Relaxed structures: Fm-3m Pt(111) on Cmmm BiTi8O7(010)

14 cells of Pt(111) on 4 of BiTi8O7(010), with [1-43] along [102]; the film is strained by +2.2% and −2.1% in the plane and +0.1% along its normal. The learned potential PET-MAD placed the film on the substrate, for up to three pairs of terminations. DFT then relaxed up to 6 Å on each side of the interface, with the rest of the substrate held and the rest of the film rigid, and the same atoms of each slab alone.

The interface (Bi8O56Pt84Ti64), relaxed in r2SCAN+rVV10:
212
Lattice="6.0243 7.7975 0 -6.0243 7.7975 0 0 0 43.2" pbc="T T F"
O -1.504 2.413 7.389
O 1.508 2.413 7.389
O -1.502 5.392 7.389
O 1.51 5.392 7.389
O -1.504 10.211 7.389
O 1.508 10.211 7.389
O -1.502 13.189 7.389
O 1.51 13.189 7.389
Ti 0.003 1.487 8.202
Ti -3.008 6.32 8.202
Ti 0.004 6.32 8.202
Ti 3.016 6.32 8.202
Ti -3.009 9.285 8.202
Ti 0.003 9.285 8.202
Ti 3.015 9.285 8.202
Ti 0.004 14.117 8.202
O -4.516 7.803 8.297
O -1.504 7.803 8.297
O 1.508 7.803 8.297
O 4.52 7.803 8.297
Ti -1.504 3.904 8.601
Ti 1.509 3.904 8.601
Ti -1.503 11.701 8.601
Ti 1.509 11.701 8.601
Ti -4.518 7.802 10.285
Ti -1.505 7.802 10.285
Ti 1.507 7.802 10.285
Ti 4.519 7.802 10.285
O -1.504 3.905 10.634
O 1.509 3.905 10.634
O -1.504 11.703 10.634
O 1.509 11.703 10.634
Ti 0.004 2.479 10.747
Ti -3.007 5.33 10.747
Ti 0.005 5.33 10.747
Ti 3.017 5.33 10.747
Ti -3.008 10.277 10.747
Ti 0.004 10.277 10.747
Ti 3.016 10.277 10.747
Ti 0.005 13.127 10.747
O -4.514 9.216 11.649
O -1.502 9.216 11.649
O 1.51 9.216 11.649
O 4.522 9.216 11.649
O -4.514 6.388 11.65
O -1.501 6.388 11.65
O 1.511 6.388 11.65
O 4.523 6.388 11.65
O 0 0 13.655
Bi -3.012 3.899 13.655
Bi 0 3.899 13.655
Bi 3.012 3.899 13.655
Ti -4.518 6.428 13.655
Ti -1.506 6.428 13.655
Ti 1.506 6.428 13.655
Ti 4.518 6.428 13.655
O -3.012 7.798 13.655
O 0 7.797 13.655
O 3.012 7.798 13.655
Ti -4.518 9.167 13.655
Ti -1.506 9.167 13.655
Ti 1.506 9.167 13.655
Ti 4.518 9.167 13.655
Bi 0 11.696 13.655
O -4.518 6.423 15.664
O -1.506 6.423 15.664
O 1.506 6.423 15.664
O 4.518 6.423 15.664
O -4.518 9.172 15.664
O -1.506 9.172 15.664
O 1.506 9.172 15.664
O 4.518 9.172 15.664
Ti 0 2.465 16.522
Ti -3.012 5.332 16.522
Ti 0 5.332 16.522
Ti 3.012 5.332 16.522
Ti -3.012 10.263 16.522
Ti 0 10.263 16.522
Ti 3.012 10.263 16.522
Ti 0 13.13 16.522
O -1.506 3.899 16.622
O 1.506 3.899 16.622
O -1.506 11.696 16.622
O 1.506 11.696 16.622
Ti -4.518 7.798 17.083
Ti -1.506 7.797 17.083
Ti 1.506 7.798 17.083
Ti 4.518 7.798 17.083
Ti -1.504 3.894 18.624
Ti 1.504 3.904 18.624
Ti -1.504 11.691 18.641
Ti 1.504 11.701 18.641
Ti -0.003 1.438 19.134
Ti -3.018 6.348 19.142
Ti 3.014 6.346 19.137
Ti 0.003 6.359 19.135
O -4.509 7.797 19.075
O -1.515 7.797 19.074
O 1.512 7.801 19.065
O 4.513 7.794 19.064
Ti -3.005 9.245 19.14
Ti 3.011 9.249 19.138
Ti -0.001 9.247 19.153
Ti 0.002 14.144 19.153
O -1.5 2.477 19.984
O 1.509 2.47 19.973
O -1.506 5.326 19.976
O 1.502 5.322 19.983
O -1.51 10.271 20.018
O 1.504 10.28 20.008
O -1.505 13.112 20.007
O 1.511 13.121 20.021
O -2.988 3.892 21.733
O 0.004 3.896 21.712
O 2.99 3.905 21.734
O -0.001 11.695 21.745
Bi -0.002 0.002 21.939
Bi -0.002 7.788 21.939
Bi 3.013 7.796 21.904
Ti 1.492 2.678 22.042
Ti -1.491 5.114 22.046
Bi -3.015 7.797 22.029
Ti -1.549 2.504 22.122
Ti 1.555 5.287 22.127
Ti 1.525 10.426 22.135
Ti -1.518 12.968 22.137
Ti -1.461 10.353 22.185
Ti 1.461 13.035 22.19
Pt 3.245 6.329 24.274
Pt 2.776 9.256 24.271
Pt 1.516 1.961 24.375
Pt -1.102 3.135 24.449
Pt -1.519 5.852 24.373
Pt -4.091 6.938 24.447
Pt -1.931 8.66 24.435
Pt 0.214 10.257 24.379
Pt -2.263 11.397 24.427
Pt 2.287 11.989 24.441
Pt -0.201 13.131 24.386
Pt 1.1 4.671 24.45
Pt 0.669 7.448 24.498
Pt 5.356 8.145 24.501
Pt 2.687 4.908 26.726
Pt 4.82 6.584 26.729
Pt 2.265 7.679 26.693
Pt 4.384 9.371 26.742
Pt 1.824 10.439 26.72
Pt -0.74 11.585 26.739
Pt 0.522 3.216 26.77
Pt -2.087 4.361 26.75
Pt 0.095 5.992 26.756
Pt -2.483 7.134 26.764
Pt -5.062 8.257 26.77
Pt -0.341 8.79 26.754
Pt -2.917 9.928 26.753
Pt 1.379 13.281 26.768
Pt -0.045 1.739 29.023
Pt 2.121 3.421 29.006
Pt -0.472 4.527 29.003
Pt -3.052 5.64 29.029
Pt 1.683 6.199 29.009
Pt -0.906 7.307 29.014
Pt 3.821 7.869 28.988
Pt -3.489 8.432 29.016
Pt 1.255 8.968 28.996
Pt -1.319 10.093 29.008
Pt 3.405 10.648 29.004
Pt 0.83 11.756 28.992
Pt -1.756 12.885 28.99
Pt 0.382 14.549 29.019
Pt -1.047 3.049 31.245
Pt 1.105 4.72 31.245
Pt -1.477 5.834 31.245
Pt 3.256 6.391 31.245
Pt -4.059 6.948 31.245
Pt 0.674 7.505 31.245
Pt 5.408 8.062 31.245
Pt -1.908 8.618 31.245
Pt 2.826 9.175 31.245
Pt -4.489 9.732 31.245
Pt 0.244 10.289 31.245
Pt -2.338 11.403 31.245
Pt 2.396 11.96 31.245
Pt -0.186 13.074 31.245
Pt 0.538 3.226 33.492
Pt -2.043 4.34 33.492
Pt 2.69 4.897 33.492
Pt 0.108 6.011 33.492
Pt 4.841 6.568 33.492
Pt -2.474 7.125 33.492
Pt 2.26 7.682 33.492
Pt -5.056 8.239 33.492
Pt -0.322 8.796 33.492
Pt 4.411 9.353 33.492
Pt -2.904 9.91 33.492
Pt 1.829 10.467 33.492
Pt -0.752 11.581 33.492
Pt 1.399 13.251 33.492
Pt -0.033 1.74 35.779
Pt 2.119 3.41 35.779
Pt -0.463 4.524 35.779
Pt -3.045 5.638 35.779
Pt 1.688 6.195 35.779
Pt -0.894 7.309 35.779
Pt 3.84 7.866 35.779
Pt -3.475 8.423 35.779
Pt 1.258 8.98 35.779
Pt -1.324 10.094 35.779
Pt 3.409 10.651 35.779
Pt 0.828 11.765 35.779
Pt -1.754 12.879 35.779
Pt 0.397 14.55 35.779

The strained slab of Fm-3m Pt(111) alone (Pt84), relaxed in r2SCAN+rVV10:
84
Lattice="6.0243 7.7975 0 -6.0243 7.7975 0 0 0 25.6" pbc="T T F"
Pt 1.517 1.964 7.186
Pt -1.065 3.078 7.186
Pt 1.087 4.748 7.185
Pt -1.495 5.862 7.185
Pt 3.239 6.419 7.185
Pt -4.077 6.976 7.186
Pt 0.657 7.533 7.185
Pt 5.39 8.09 7.186
Pt -1.925 8.647 7.186
Pt 2.809 9.204 7.185
Pt 0.227 10.317 7.185
Pt -2.355 11.432 7.185
Pt 2.378 11.988 7.186
Pt -0.204 13.102 7.185
Pt 0.539 3.238 9.464
Pt -2.043 4.352 9.464
Pt 2.692 4.907 9.463
Pt 0.109 6.022 9.463
Pt 4.843 6.578 9.463
Pt -2.473 7.136 9.464
Pt 2.261 7.692 9.463
Pt -5.055 8.251 9.464
Pt -0.32 8.806 9.463
Pt 4.412 9.364 9.464
Pt -2.902 9.92 9.464
Pt 1.831 10.477 9.464
Pt -0.75 11.59 9.463
Pt 1.399 13.263 9.464
Pt -0.028 1.726 11.698
Pt 2.125 3.397 11.697
Pt -0.458 4.511 11.697
Pt -3.04 5.625 11.698
Pt 1.694 6.181 11.697
Pt -0.888 7.295 11.697
Pt 3.846 7.852 11.697
Pt -3.47 8.41 11.698
Pt 1.264 8.966 11.697
Pt -1.317 10.08 11.697
Pt 3.415 10.637 11.698
Pt 0.834 11.751 11.697
Pt -1.748 12.865 11.697
Pt 0.403 14.537 11.698
Pt -1.022 3.006 13.923
Pt 1.13 4.677 13.923
Pt -1.452 5.791 13.923
Pt 3.282 6.348 13.923
Pt -4.034 6.905 13.923
Pt 0.7 7.462 13.923
Pt 5.433 8.019 13.923
Pt -1.882 8.576 13.923
Pt 2.851 9.133 13.923
Pt -4.464 9.69 13.923
Pt 0.269 10.247 13.923
Pt -2.312 11.361 13.923
Pt 2.421 11.918 13.923
Pt -0.161 13.032 13.923
Pt 0.564 3.184 16.171
Pt -2.018 4.298 16.171
Pt 2.716 4.854 16.171
Pt 0.134 5.968 16.171
Pt 4.867 6.525 16.171
Pt -2.448 7.082 16.171
Pt 2.285 7.639 16.171
Pt -5.03 8.196 16.171
Pt -0.297 8.753 16.171
Pt 4.437 9.31 16.171
Pt -2.878 9.867 16.171
Pt 1.855 10.424 16.171
Pt -0.727 11.538 16.171
Pt 1.425 13.209 16.171
Pt -0.008 1.697 18.458
Pt 2.144 3.368 18.458
Pt -0.438 4.482 18.458
Pt -3.02 5.596 18.458
Pt 1.714 6.153 18.458
Pt -0.868 7.267 18.458
Pt 3.865 7.824 18.458
Pt -3.45 8.381 18.458
Pt 1.283 8.938 18.458
Pt -1.298 10.052 18.458
Pt 3.435 10.608 18.458
Pt 0.853 11.723 18.458
Pt -1.729 12.836 18.458
Pt 0.423 14.507 18.458
